Relaxed structures: amorphous Co90Y10

A learned potential made each cell by melting and quenching, and DFT then relaxed it at 0 K.

A cell of the glass, with its volume free (Co90Y10), relaxed in r2SCAN:
100
Lattice="10.8538 0 0 0 10.8538 0 0 0 10.8538" pbc="T T T"
Co 10.34 6.21 0.072
Y 2.51 2.753 0.21
Co 5.291 1.977 0.607
Co 8.958 4.349 0.594
Co 8 6.771 0.726
Co 7.433 9.049 0.656
Co 1.493 10.81 0.709
Y 10.09 1.661 0.759
Y 3.094 8.529 0.968
Co 7.441 0.58 1.139
Co 5.432 10.187 1.209
Co 0.334 4.265 1.412
Y 4.75 5.207 1.493
Co 7.229 2.892 1.609
Y 10.159 8.965 1.749
Co 3.626 0.667 1.934
Co 1.178 6.422 2.009
Co 5.876 7.868 2.122
Co 7.413 5.212 2.309
Co 9.657 5.948 2.337
Co 2.33 4.439 2.615
Co 1.654 1.848 2.704
Co 4.204 2.753 2.846
Co 9.159 3.52 2.943
Co 1.959 10.288 3.025
Co 5.887 1.115 3.054
Co 7.994 7.553 3.058
Co 7.012 9.886 3.095
Co 8.505 1.254 3.246
Co 4.364 9.566 3.213
Co 10.666 0.376 3.293
Co 3.96 7.083 3.475
Co 1.882 7.997 3.524
Co 6.635 3.485 3.798
Co 0.125 4.674 3.932
Co 4.336 4.686 4.147
Co 6.203 6.108 4.056
Co 10.466 7.155 4.155
Co 3.582 0.857 4.269
Co 8.954 9.517 4.308
Co 10.828 2.387 4.355
Co 8.565 5.297 4.454
Co 2.459 3.015 4.563
Co 2.09 5.77 4.638
Co 5.883 8.306 4.615
Co 0.47 9.472 4.683
Co 7.312 0.709 5.09
Co 1.511 0.633 5.16
Co 5.21 2.337 5.239
Co 3.156 9.203 5.219
Co 5.304 10.564 5.173
Co 8.191 7.335 5.375
Co 9.847 0.277 5.803
Co 4.09 6.773 5.779
Co 6.063 4.697 5.908
Co 1.486 7.709 5.901
Y 8.618 2.93 6.027
Co 1.026 3.985 6.107
Co 10.475 5.877 6.134
Co 3.49 4.376 6.198
Co 7.527 9.469 6.205
Co 10.072 8.371 6.294
Co 3.197 1.937 6.62
Co 6.306 6.903 6.707
Co 5.201 8.93 6.836
Co 0.741 1.936 6.879
Co 8.354 5.462 7.007
Co 3.262 10.567 7.073
Co 1.914 5.843 7.206
Co 0.86 10.277 7.15
Co 5.729 0.711 7.274
Co 8.031 0.579 7.485
Co 5.164 3.179 7.461
Co 3.276 7.945 7.721
Co 8.236 7.602 7.838
Co 4.297 5.66 7.917
Co 9.447 9.643 8.029
Co 0.956 8.171 8.111
Co 2.691 3.559 8.251
Co 6.5 4.961 8.322
Co 10.057 1.113 8.381
Co 10.293 6.604 8.454
Co 7.027 9.505 8.504
Co 1.755 1.073 8.847
Y 10.668 3.907 8.829
Co 4.565 9.828 8.838
Co 4.245 1.596 8.904
Co 2.314 9.625 9.248
Y 7.405 2.47 9.394
Co 8.403 5.719 9.497
Co 4.736 3.985 9.635
Co 0.083 10.28 9.74
Y 5.797 7.393 9.755
Y 2.272 5.94 9.95
Co 9.059 8.23 9.945
Co 6.105 0.171 10.001
Co 8.548 10.633 10.036
Co 0.65 8.097 10.381
Co 3.652 0.208 10.561
Co 6.731 4.608 10.748

A cell of the glass, with its volume free (Co90Y10), relaxed in r2SCAN:
100
Lattice="10.816 0 0 0 10.816 0 0 0 10.816" pbc="T T T"
Co 1.737 6.958 0.032
Co 7.52 4.139 0.133
Co 1.967 0.846 0.157
Co 3.542 9.558 0.177
Co 10.173 0.331 0.317
Co 5.599 5.611 0.262
Co 1.095 4.62 0.355
Co 6.556 2.009 0.454
Co 7.898 10.766 0.521
Co 3.916 7.247 0.672
Y 6.484 8.215 0.8
Co 8.988 6.653 0.966
Co 3.32 4.91 1.136
Co 8.875 2.225 1.158
Co 0.368 2.354 1.188
Co 5.517 10.691 1.195
Co 10.573 8.64 1.345
Co 9.707 4.487 1.49
Co 2.663 2.699 1.608
Co 2.178 8.603 1.837
Co 0.379 6.413 1.923
Co 3.278 0.235 1.957
Co 4.79 1.97 1.999
Co 5.664 4.032 1.986
Co 0.975 10.545 2.04
Co 7.292 5.732 2.105
Co 4.979 6.244 2.516
Co 6.948 1.202 2.653
Co 7.763 3.429 2.739
Co 1.217 4.242 2.725
Co 2.565 6.466 2.671
Co 8.684 8.146 2.701
Co 4.39 8.814 2.804
Co 6.87 9.637 3.077
Y 9.398 0.234 3.196
Co 1.242 1.606 3.415
Co 10.086 3.005 3.426
Co 3.731 4.161 3.393
Co 5.028 0.118 3.766
Co 6.649 7.358 3.78
Co 3.478 1.849 3.998
Y 9.292 5.596 4.009
Co 2.709 10.293 4.028
Y 0.549 8.286 4.146
Co 5.741 2.574 4.196
Co 6.345 4.831 4.327
Co 1.373 5.71 4.634
Co 8.066 2.455 4.866
Co 1.764 3.446 4.903
Co 7.13 0.322 4.974
Y 4.063 6.69 5.029
Co 8.434 8.75 5.06
Co 0.599 10.763 5.102
Co 5.758 9.116 5.199
Co 10.642 2.244 5.577
Co 4.105 3.595 5.695
Co 2.296 1.279 5.864
Co 9.197 0.493 6.167
Co 9.872 6.87 6.214
Co 8.615 4.126 6.301
Co 0.168 4.54 6.372
Co 6.229 3.739 6.629
Y 5.063 1.011 6.722
Y 7.136 6.575 6.746
Co 10.229 9.311 6.731
Y 2.765 9.509 6.711
Co 2.541 4.79 6.8
Co 7.412 9.848 6.951
Co 5.254 8.478 7.347
Co 0.443 0.599 7.432
Co 7.71 1.749 7.376
Co 1.647 2.725 7.501
Co 4.231 6.095 7.638
Y 1.234 6.882 7.688
Co 9.89 2.766 7.795
Co 9.606 5.468 8.12
Co 3.944 3.42 8.217
Co 9.3 7.895 8.327
Co 7.883 3.994 8.541
Co 2.653 0.901 8.6
Co 9.083 10.586 8.656
Co 0.88 4.416 8.863
Co 5.758 4.833 8.896
Co 6.118 2.516 9.011
Co 7.168 8.81 8.974
Co 4.696 9.907 9.04
Co 3.374 7.895 9.214
Co 6.651 0.26 9.344
Co 5.511 7.151 9.302
Co 0.276 1.776 9.514
Co 3.277 5.427 9.636
Y 0.867 9.471 9.624
Co 8.521 1.851 9.686
Co 7.864 6.315 9.701
Co 2.425 2.96 10.016
Co 9.784 3.859 10.092
Co 10.437 6.46 10.075
Co 4.33 1.138 10.26
Co 9.012 8.801 10.498
Co 4.695 3.451 10.651

A cell of the glass, with its volume free (Co90Y10), relaxed in r2SCAN:
100
Lattice="10.8043 0 0 0 10.8043 0 0 0 10.8043" pbc="T T T"
Co 7.069 10.006 0.132
Co 0.911 0.829 0.225
Co 9.185 0.374 0.27
Co 8.887 8.654 0.416
Co 3.951 4.073 0.645
Co 10.262 2.506 0.791
Co 1.704 3.251 0.936
Co 0.082 4.992 0.876
Co 8.769 6.214 1.039
Co 3.935 6.547 1.013
Co 7.303 1.787 1.07
Co 0.088 7.634 1.126
Co 3.249 1.22 1.217
Co 6.758 4.328 1.516
Co 5.501 10.679 1.744
Co 1.698 9.876 1.835
Co 5.191 2.406 1.938
Y 6.344 7.532 1.883
Co 3.858 9.036 1.856
Co 10.227 9.911 1.918
Co 8.989 4.033 2.095
Co 2.09 7.416 2.174
Co 1.204 1.44 2.462
Co 2.208 5.19 2.519
Co 7.72 9.876 2.525
Co 4.801 4.86 2.68
Co 9.022 7.799 2.706
Co 3.065 3.124 2.896
Co 0.461 3.537 3.02
Co 10.548 5.888 2.983
Y 9.174 1.341 3.184
Co 0.402 8.351 3.408
Co 6.369 1.107 3.545
Co 7.927 5.717 3.523
Co 3.972 6.983 3.542
Co 7.018 3.381 3.619
Co 5.518 9.457 3.761
Y 3.6 0.611 4.011
Co 2.721 8.858 4.119
Co 0.739 10.699 4.054
Co 9.289 4.064 4.432
Co 9.394 9.36 4.422
Co 4.843 3.222 4.519
Co 5.823 5.787 4.548
Co 1.624 6.689 4.481
Co 7.499 8.024 4.571
Co 3.429 5.059 4.868
Co 0.788 4.678 5.034
Co 9.71 6.771 4.952
Co 7.391 10.483 5.018
Co 2.305 2.901 5.126
Co 10.758 2.309 5.321
Co 5.197 7.934 5.423
Co 8.395 2.149 5.717
Co 0.802 9.043 5.659
Co 6.055 1.801 5.83
Co 6.874 4.156 5.86
Co 9.722 0.105 6.012
Co 2.989 7.481 6.138
Co 1.288 0.619 6.253
Co 7.299 6.467 6.289
Co 3.001 9.791 6.44
Co 5.284 10.461 6.391
Co 0.518 7.052 6.62
Co 3.477 1.468 6.763
Co 9.178 8.17 6.777
Co 6.991 8.889 6.793
Co 4.628 3.579 6.895
Co 4.981 6.039 6.947
Y 9.551 4.675 7.051
Co 7.582 0.397 7.235
Co 1.178 2.801 7.293
Y 2.264 5.24 7.57
Co 4.67 8.383 7.717
Co 7.313 2.737 7.779
Co 0.031 9.471 7.82
Co 5.451 1.471 8.169
Co 6.594 4.811 8.159
Co 2.221 8.475 8.362
Co 1.697 0.12 8.513
Y 10.034 1.427 8.517
Co 3.954 10.468 8.522
Co 6.211 10.028 8.76
Co 8.715 9.694 8.877
Co 4.544 4.734 9.093
Y 7.116 7.345 9.176
Y 10.611 6.955 9.346
Y 2.971 2.355 9.43
Co 3.932 6.927 9.359
Co 7.403 1.151 9.604
Co 0.541 3.839 9.579
Y 8.433 3.974 10.145
Co 5.824 2.991 10.197
Co 0.277 9.564 10.22
Co 4.803 8.915 10.377
Co 5.132 0.714 10.476
Co 2.818 10.257 10.517
Co 2.166 5.418 10.651
Co 2.277 7.996 10.715
Co 5.769 5.56 10.759

A cell of the glass, with its volume free (Co90Y10), relaxed in r2SCAN:
100
Lattice="10.8274 0 0 0 10.8274 0 0 0 10.8274" pbc="T T T"
Y 8.535 9.336 0.12
Co 4.215 9.864 0.096
Co 9.824 3.065 0.157
Co 0.059 0.36 0.309
Co 10.064 7.008 0.694
Co 2.567 8.283 0.755
Y 3.401 5.185 0.894
Co 5.497 7.34 0.967
Co 1.079 2.585 1.066
Co 6.38 5.132 1.053
Co 2.272 0.098 1.211
Co 0.375 4.894 1.167
Co 8.826 5.116 1.242
Co 6.957 0.793 1.548
Co 7.761 2.986 1.472
Co 6.098 9.449 1.618
Co 4.664 0.628 1.815
Co 9.401 1.014 1.945
Co 1.436 6.779 2.095
Co 7.684 7.164 2.134
Co 3.162 2.429 2.189
Co 5.565 3.409 2.55
Co 9.941 3.283 2.564
Y 0.209 9.312 2.626
Co 0.82 1.31 2.978
Co 5.45 5.983 3.034
Co 8.027 9.978 2.958
Co 1.422 4.028 3.201
Co 7.568 4.573 3.166
Y 3.647 8.526 3.27
Co 2.988 0.353 3.414
Co 3.727 4.454 3.552
Y 10.012 6 3.618
Co 6.383 8.313 3.768
Co 5.58 10.675 3.828
Y 7.625 1.895 4.054
Co 4.748 2.038 4.266
Co 2.216 6.275 4.252
Co 2.517 2.306 4.546
Co 8.67 8.283 4.533
Co 7.215 6.28 4.6
Co 9.661 10.622 4.694
Co 5.713 4.245 4.953
Co 1.348 0.091 5.062
Co 4.746 6.637 5.282
Co 7.433 10.075 5.312
Y 10.656 2.654 5.356
Co 2.865 4.275 5.6
Co 8.511 4.486 5.617
Co 3.664 0.252 5.703
Co 0.622 5.333 5.804
Co 5.2 9.256 5.801
Y 0.435 8.239 5.983
Co 5.877 0.712 6.231
Co 6.965 7.924 6.183
Co 3.122 8.69 6.303
Co 7.039 2.965 6.49
Co 9.068 6.617 6.474
Co 8.357 0.948 6.65
Co 4.604 2.629 6.67
Co 2.658 6.462 6.654
Co 10.609 0.09 6.755
Co 2.297 1.932 6.841
Co 6.56 5.684 6.781
Co 8.874 9.19 7.14
Co 4.445 4.941 7.18
Co 2.035 10.443 7.43
Co 1.651 4.112 7.522
Co 10.06 4.491 7.494
Co 4.864 7.354 7.62
Co 6.674 9.822 7.83
Co 0.694 6.152 8.159
Co 6.516 1.428 8.347
Co 3.972 0.99 8.422
Co 8.488 2.847 8.37
Co 6.094 3.781 8.392
Co 8.129 5.325 8.35
Co 7.529 7.559 8.354
Co 4.291 9.544 8.36
Co 2.047 8.152 8.522
Co 8.765 0.167 8.718
Co 10.792 9.74 8.722
Y 0.311 1.878 8.829
Co 3.457 3.366 8.772
Co 3.027 5.753 8.858
Co 9.841 7.543 8.956
Co 5.723 5.869 9.418
Co 2.204 10.371 9.72
Co 5.992 8.467 9.792
Co 9.973 5.17 9.866
Co 3.873 7.596 9.917
Co 1.423 4.147 9.952
Co 7.697 4.095 10.221
Co 6.256 10.81 10.193
Co 8.205 1.535 10.446
Co 2.678 1.863 10.407
Co 1.228 6.626 10.356
Co 7.738 6.604 10.52
Y 5.32 2.561 10.714
Co 0.563 8.87 10.727
